Relaxed surfaces of KFeTi3O8 (Cm)

Miller indices refer to the conventional cell with roughly a = 14.4 Å, b = 3.0 Å, c = 10.2 Å, beta = 134.4°. A slab's termination, or an adsorbate's site, needn't be the most stable one. Unless it was free, the lattice is the bulk crystal's, which may come from another functional.

A (010) slab (10 Fe, 10 K, 80 O and 30 Ti atoms), relaxed in r2SCAN+U with the first 26 atoms held:
130
Lattice="10.1249 0 0 0.3457 20.1834 0 0 0 21.5514" pbc="T T F"
O 3.447 0.391 9.932
Fe 6.768 1.49 9.932
O 3.538 2.961 9.932
Ti 1.592 3.345 9.932
O 9.786 3.328 9.932
O 7.221 3.536 9.932
O 3.177 6.606 9.932
O 0.512 6.75 9.932
Ti 8.784 6.669 9.933
O 6.774 7.068 9.932
Ti 3.508 8.482 9.933
O 6.897 9.618 9.932
K 10.283 10.08 9.932
O 3.619 10.483 9.932
Fe 6.941 11.582 9.932
O 3.711 13.052 9.932
Ti 1.765 13.437 9.932
O 9.958 13.42 9.932
O 7.393 13.628 9.932
O 3.35 16.697 9.932
O 0.685 16.842 9.932
Ti 8.957 16.761 9.933
O 6.947 17.16 9.932
Ti 3.681 18.573 9.933
O 7.07 19.71 9.932
K 10.456 20.172 9.932
O 0.603 2.962 5.944
O 0.775 13.058 5.945
K 0.288 0.433 6.552
K 0.457 10.531 6.552
O 0.365 6.925 6.773
O 3.1 6.865 6.78
O 0.539 17.022 6.773
O 3.274 16.957 6.78
O 3.288 0.296 6.908
O 6.995 7.15 6.885
O 3.46 10.387 6.908
O 7.169 17.242 6.884
O 3.599 2.99 6.987
O 7.427 3.325 6.986
Ti 1.802 3.417 7.043
O 7.017 9.802 7.013
O 3.772 13.082 6.986
O 7.598 13.418 6.986
Ti 1.975 13.511 7.043
O 7.189 19.893 7.014
Ti 8.769 6.705 7.142
Ti 8.944 16.798 7.142
Fe 6.911 1.553 7.161
Ti 3.538 8.558 7.166
Fe 7.084 11.645 7.161
Ti 3.712 18.65 7.166
K 5.17 5.132 7.944
K 5.348 15.22 7.921
Ti 3.649 1.627 8.266
Fe 1.714 6.61 8.256
Ti 6.812 8.493 8.265
Ti 3.822 11.718 8.266
Fe 1.888 16.703 8.256
Ti 6.985 18.585 8.265
O 5.515 1.676 8.447
O 1.621 2.078 8.413
O 8.705 5.406 8.431
O 5.687 11.767 8.446
O 1.794 12.171 8.412
O 8.88 15.498 8.43
O 8.285 1.508 8.541
O 1.611 4.673 8.455
O 8.748 8.017 8.487
O 4.832 8.391 8.45
O 2.212 8.615 8.475
O 8.458 11.6 8.54
O 1.784 14.765 8.455
O 8.921 18.109 8.487
O 5.005 18.483 8.45
O 2.386 18.707 8.475
Ti 8.385 3.452 8.609
Ti 8.558 13.544 8.608
O 8.268 1.518 11.422
O 5.456 1.708 11.41
O 1.579 2.039 11.416
O 1.717 4.659 11.438
O 8.666 5.351 11.425
O 8.742 7.996 11.396
O 4.821 8.358 11.419
O 2.195 8.619 11.401
O 8.441 11.61 11.422
O 5.628 11.799 11.41
O 1.752 12.131 11.416
O 1.89 14.751 11.438
O 8.839 15.442 11.425
O 8.915 18.087 11.396
O 4.994 18.449 11.419
O 2.367 18.711 11.401
Ti 3.601 1.565 11.499
Ti 6.793 8.433 11.5
Ti 3.774 11.657 11.499
Ti 6.965 18.525 11.499
Fe 1.697 6.648 11.603
Fe 1.868 16.741 11.604
K 5.138 5.01 11.73
K 5.31 15.101 11.715
Ti 8.648 3.349 11.772
Ti 8.821 13.441 11.772
Fe 6.783 1.492 12.71
Ti 1.669 3.373 12.708
Ti 8.712 6.636 12.719
Ti 3.543 8.555 12.706
Fe 6.956 11.584 12.71
Ti 1.842 13.465 12.708
Ti 8.884 16.727 12.719
Ti 3.715 18.646 12.707
O 7.012 9.761 12.825
O 7.185 19.853 12.825
O 3.305 0.295 12.923
O 7.243 3.31 12.935
O 3.477 10.387 12.923
O 7.416 13.402 12.935
O 3.38 2.963 12.97
O 6.975 7.112 12.971
O 3.553 13.055 12.97
O 7.148 17.204 12.972
O 9.964 3.225 13.099
O 3.042 6.892 13.118
O 0.31 6.953 13.104
K 10.1 9.887 13.063
O 10.137 13.317 13.099
O 0.482 17.044 13.104
O 3.213 16.985 13.119
K 10.27 19.977 13.063

A (010) slab with H added as an adsorbate (10 Fe, 1 H, 10 K, 80 O and 30 Ti atoms, net moment 1 μB), relaxed in r2SCAN+U with the first 52 atoms held:
131
Lattice="10.1249 0 0 0.3457 20.1834 0 0 0 21.5514" pbc="T T F"
O 0.603 2.962 5.938
O 0.775 13.058 5.94
K 0.288 0.433 6.547
K 0.457 10.531 6.546
O 0.365 6.925 6.767
O 3.1 6.865 6.775
O 0.539 17.022 6.767
O 3.274 16.957 6.774
O 3.288 0.296 6.903
O 6.995 7.15 6.879
O 3.46 10.387 6.903
O 7.169 17.242 6.878
O 3.599 2.99 6.982
O 7.427 3.325 6.98
Ti 1.802 3.417 7.037
O 7.017 9.802 7.008
O 3.772 13.082 6.981
O 7.598 13.418 6.981
Ti 1.975 13.511 7.037
O 7.189 19.893 7.008
Ti 8.769 6.705 7.137
Ti 8.944 16.798 7.137
Fe 6.911 1.553 7.155
Ti 3.538 8.558 7.16
Fe 7.084 11.645 7.155
Ti 3.712 18.65 7.16
K 5.17 5.132 7.938
K 5.348 15.22 7.916
Ti 3.649 1.627 8.261
Fe 1.714 6.61 8.251
Ti 6.812 8.493 8.259
Ti 3.822 11.718 8.26
Fe 1.888 16.703 8.251
Ti 6.985 18.585 8.259
O 5.515 1.676 8.441
O 1.621 2.078 8.407
O 1.611 4.673 8.449
O 8.705 5.406 8.426
O 4.832 8.391 8.444
O 5.687 11.767 8.441
O 1.794 12.171 8.407
O 1.784 14.765 8.449
O 8.88 15.498 8.425
O 5.005 18.483 8.444
O 8.285 1.508 8.536
O 8.748 8.017 8.481
O 2.212 8.615 8.469
O 8.458 11.6 8.535
O 8.921 18.109 8.482
O 2.386 18.707 8.469
Ti 8.385 3.452 8.603
Ti 8.558 13.544 8.603
O 3.192 6.591 9.802
K 0.193 10.069 9.796
O 3.412 0.395 9.91
O 3.535 3.015 9.924
Ti 1.497 3.437 9.862
O 7.21 3.493 9.944
Ti 3.511 8.34 9.929
Fe 6.946 11.52 9.948
O 3.626 13.005 9.933
Ti 1.787 13.472 9.855
O 7.361 13.571 9.921
O 3.322 16.771 9.924
Ti 8.824 16.76 9.939
O 0.688 16.908 9.938
O 7.031 17.103 9.897
K 10.463 20.11 9.853
Fe 6.813 1.393 10.021
O 9.813 3.384 9.952
O 0.545 6.749 10.011
Ti 8.753 6.654 9.951
O 6.905 7.049 9.959
O 6.945 9.588 9.953
O 3.576 10.446 9.962
O 9.977 13.366 9.981
Ti 3.709 18.509 9.997
O 7.102 19.65 9.98
Ti 3.642 1.715 11.203
O 1.523 1.977 11.221
O 8.284 1.508 11.4
O 5.431 1.666 11.405
O 8.686 5.35 11.447
O 4.85 8.263 11.406
O 2.215 8.497 11.416
O 8.414 11.574 11.438
O 5.594 11.772 11.401
O 1.745 12.092 11.406
O 1.888 14.736 11.382
O 8.825 15.418 11.424
O 1.794 4.56 11.536
O 8.759 8.001 11.465
Ti 3.714 11.554 11.493
O 8.883 18.066 11.455
O 2.391 18.706 11.519
Ti 6.824 8.476 11.585
Fe 1.719 16.7 11.553
O 4.969 18.52 11.551
K 5.313 5.139 11.697
Fe 1.593 6.569 11.746
Ti 6.956 18.609 11.683
Ti 8.572 3.273 11.778
Ti 8.848 13.41 11.755
K 5.302 14.952 11.818
Ti 1.59 3.106 12.655
Ti 8.696 6.62 12.743
Ti 3.568 8.468 12.704
Fe 6.918 11.616 12.709
Ti 1.847 13.444 12.66
Ti 8.862 16.689 12.731
Fe 6.738 1.55 12.927
O 7.206 3.427 12.908
O 6.942 9.771 12.871
O 3.441 10.302 12.924
O 7.411 13.403 12.923
Ti 3.629 18.35 12.865
O 7.163 19.845 12.922
O 6.955 7.097 12.988
K 10.285 10.011 12.974
O 3.527 13.009 12.984
O 3.259 16.672 12.995
O 7.127 17.161 13.018
O 3.178 2.272 13.059
O 9.967 3.028 13.108
O 10.137 13.285 13.084
O 0.486 16.962 13.103
K 10.373 19.916 13.147
O 3.057 6.823 13.153
O 0.303 6.869 13.191
H 3.102 0.337 14.122
O 3.185 19.588 14.19

A (010) slab with H added as an adsorbate (10 Fe, 1 H, 10 K, 80 O and 30 Ti atoms, net moment 1 μB), relaxed in r2SCAN+U with the first 52 atoms held:
131
Lattice="10.1249 0 0 0.3457 20.1834 0 0 0 21.5514" pbc="T T F"
O 0.603 2.962 5.938
O 0.775 13.058 5.94
K 0.288 0.433 6.547
K 0.457 10.531 6.546
O 0.365 6.925 6.767
O 3.1 6.865 6.775
O 0.539 17.022 6.767
O 3.274 16.957 6.774
O 3.288 0.296 6.903
O 6.995 7.15 6.879
O 3.46 10.387 6.903
O 7.169 17.242 6.878
O 3.599 2.99 6.982
O 7.427 3.325 6.98
Ti 1.802 3.417 7.037
O 7.017 9.802 7.008
O 3.772 13.082 6.981
O 7.598 13.418 6.981
Ti 1.975 13.511 7.037
O 7.189 19.893 7.008
Ti 8.769 6.705 7.137
Ti 8.944 16.798 7.137
Fe 6.911 1.553 7.155
Ti 3.538 8.558 7.16
Fe 7.084 11.645 7.155
Ti 3.712 18.65 7.16
K 5.17 5.132 7.938
K 5.348 15.22 7.916
Ti 3.649 1.627 8.261
Fe 1.714 6.61 8.251
Ti 6.812 8.493 8.259
Ti 3.822 11.718 8.26
Fe 1.888 16.703 8.251
Ti 6.985 18.585 8.259
O 5.515 1.676 8.441
O 1.621 2.078 8.407
O 1.611 4.673 8.449
O 8.705 5.406 8.426
O 4.832 8.391 8.444
O 5.687 11.767 8.441
O 1.794 12.171 8.407
O 1.784 14.765 8.449
O 8.88 15.498 8.425
O 5.005 18.483 8.444
O 8.285 1.508 8.536
O 8.748 8.017 8.481
O 2.212 8.615 8.469
O 8.458 11.6 8.535
O 8.921 18.109 8.482
O 2.386 18.707 8.469
Ti 8.385 3.452 8.603
Ti 8.558 13.544 8.603
O 3.183 6.601 9.779
K 0.195 10.072 9.821
O 3.434 0.383 9.921
Ti 1.564 3.418 9.856
O 7.19 3.466 9.937
Ti 8.693 6.683 9.942
O 6.88 7.029 9.894
Ti 3.513 8.35 9.925
O 3.58 10.444 9.946
O 3.627 13.019 9.928
Ti 1.771 13.446 9.853
O 7.363 13.608 9.924
O 3.32 16.745 9.883
O 0.656 16.932 9.917
Ti 3.717 18.67 9.923
K 0.345 20.169 9.862
Fe 6.775 1.433 9.953
O 3.442 2.914 9.987
O 9.799 3.29 9.981
O 0.508 6.786 10.002
O 6.926 9.586 9.966
Fe 6.95 11.532 10.03
O 9.989 13.425 9.96
Ti 8.883 16.709 10
O 7.06 17.158 9.963
O 7.06 19.673 9.984
O 2.302 18.77 11.226
Fe 1.988 16.667 11.256
O 8.205 1.488 11.443
O 5.399 1.627 11.418
O 1.527 2.049 11.408
O 1.696 4.675 11.43
O 8.6 5.326 11.447
O 4.822 8.251 11.423
O 2.189 8.539 11.396
O 8.455 11.598 11.423
O 5.558 11.811 11.39
O 1.732 12.09 11.373
O 1.902 14.754 11.415
Ti 3.532 1.641 11.527
O 8.704 7.993 11.467
Ti 3.75 11.553 11.48
O 8.927 15.466 11.508
O 4.88 18.421 11.517
Ti 6.78 8.541 11.616
K 5.339 14.719 11.629
O 8.859 18.03 11.599
Ti 6.876 18.551 11.562
Fe 1.504 6.672 11.732
Ti 8.585 3.362 11.767
Ti 8.827 13.356 11.794
K 5.07 5.15 11.876
Fe 6.729 1.482 12.718
Ti 1.59 3.37 12.664
Ti 8.631 6.632 12.746
Ti 3.524 8.491 12.705
Ti 1.822 13.395 12.657
Ti 3.437 18.688 12.685
O 3.345 2.939 12.936
O 7.178 3.281 12.945
O 6.902 9.776 12.861
O 3.448 10.304 12.937
Fe 6.857 11.688 12.903
O 7.41 13.54 12.893
Ti 8.599 16.672 12.857
O 6.883 17.055 12.891
O 7.122 19.811 12.879
O 3.084 0.265 12.955
O 6.92 7.091 13.041
K 10.094 10.132 13.03
O 3.5 13.004 13.019
O 9.902 3.25 13.084
O 2.981 6.839 13.143
O 10.154 13.216 13.147
O 0.238 6.873 13.209
O 2.477 17.193 13.151
K 10.026 19.931 13.207
H 0.663 17.036 14.049
O 9.828 17.185 14.155

A (010) slab with H added as an adsorbate (10 Fe, 1 H, 10 K, 80 O and 30 Ti atoms, net moment 1 μB), relaxed in r2SCAN+U with the first 52 atoms held:
131
Lattice="10.1249 0 0 0.3457 20.1834 0 0 0 21.5514" pbc="T T F"
O 0.603 2.962 5.938
O 0.775 13.058 5.94
K 0.288 0.433 6.547
K 0.457 10.531 6.546
O 0.365 6.925 6.767
O 3.1 6.865 6.775
O 0.539 17.022 6.767
O 3.274 16.957 6.774
O 3.288 0.296 6.903
O 6.995 7.15 6.879
O 3.46 10.387 6.903
O 7.169 17.242 6.878
O 3.599 2.99 6.982
O 7.427 3.325 6.98
Ti 1.802 3.417 7.037
O 7.017 9.802 7.008
O 3.772 13.082 6.981
O 7.598 13.418 6.981
Ti 1.975 13.511 7.037
O 7.189 19.893 7.008
Ti 8.769 6.705 7.137
Ti 8.944 16.798 7.137
Fe 6.911 1.553 7.155
Ti 3.538 8.558 7.16
Fe 7.084 11.645 7.155
Ti 3.712 18.65 7.16
K 5.17 5.132 7.938
K 5.348 15.22 7.916
Ti 3.649 1.627 8.261
Fe 1.714 6.61 8.251
Ti 6.812 8.493 8.259
Ti 3.822 11.718 8.26
Fe 1.888 16.703 8.251
Ti 6.985 18.585 8.259
O 5.515 1.676 8.441
O 1.621 2.078 8.407
O 1.611 4.673 8.449
O 8.705 5.406 8.426
O 4.832 8.391 8.444
O 5.687 11.767 8.441
O 1.794 12.171 8.407
O 1.784 14.765 8.449
O 8.88 15.498 8.425
O 5.005 18.483 8.444
O 8.285 1.508 8.536
O 8.748 8.017 8.481
O 2.212 8.615 8.469
O 8.458 11.6 8.535
O 8.921 18.109 8.482
O 2.386 18.707 8.469
Ti 8.385 3.452 8.603
Ti 8.558 13.544 8.603
O 3.204 6.581 9.745
K 0.225 10.08 9.803
O 3.338 16.704 9.791
O 3.441 0.388 9.936
Fe 6.771 1.443 9.949
Ti 1.582 3.411 9.859
O 7.187 3.48 9.925
Ti 8.738 6.663 9.947
O 6.894 7.071 9.94
Ti 3.515 8.315 9.922
Fe 6.958 11.525 9.949
O 3.634 13.01 9.932
Ti 1.794 13.487 9.858
O 7.36 13.591 9.917
O 0.651 16.905 9.864
Ti 3.698 18.47 9.934
K 0.403 20.179 9.863
O 3.451 2.938 9.953
O 9.803 3.302 9.984
O 0.514 6.799 10.006
O 6.936 9.596 9.96
O 3.594 10.443 9.954
O 9.985 13.391 10.006
Ti 8.972 16.739 10.003
O 7.064 17.185 9.979
O 7.058 19.689 9.976
O 2.315 18.728 11.255
Ti 3.536 1.545 11.436
O 8.226 1.481 11.439
O 5.415 1.679 11.406
O 1.552 2.041 11.382
O 1.717 4.687 11.436
O 8.631 5.331 11.448
O 4.833 8.244 11.41
O 2.205 8.508 11.399
O 8.422 11.589 11.438
O 5.605 11.793 11.396
O 1.76 12.063 11.389
O 1.931 14.716 11.435
O 8.723 7.983 11.477
Ti 3.729 11.535 11.475
Fe 1.92 16.691 11.49
O 4.896 18.346 11.519
Ti 6.858 18.525 11.504
Ti 6.796 8.471 11.573
K 5.376 14.822 11.629
O 8.913 15.439 11.551
O 8.895 18.03 11.592
Ti 8.631 3.316 11.784
Fe 1.507 6.634 11.768
Ti 8.886 13.421 11.793
K 5.08 4.921 11.868
Fe 6.726 1.468 12.712
Ti 1.648 3.343 12.666
Ti 3.547 8.471 12.702
Fe 6.927 11.622 12.706
Ti 1.866 13.379 12.665
Ti 3.454 18.706 12.713
Ti 8.635 6.605 12.754
O 7.116 19.806 12.838
O 3.146 0.306 12.917
O 7.205 3.273 12.945
O 6.942 9.774 12.854
O 3.454 10.299 12.92
O 7.426 13.41 12.931
Ti 8.625 16.719 12.872
O 6.913 17.041 12.918
O 3.348 2.962 12.966
O 6.912 7.092 13.005
K 10.176 9.983 13.003
O 3.552 12.991 12.992
O 9.93 3.22 13.095
O 10.159 13.232 13.12
O 0.23 6.894 13.227
O 2.985 6.854 13.183
K 10.042 19.951 13.216
O 2.467 17.385 13.416
H 0.646 17.151 14.179
O 9.797 17.228 14.218
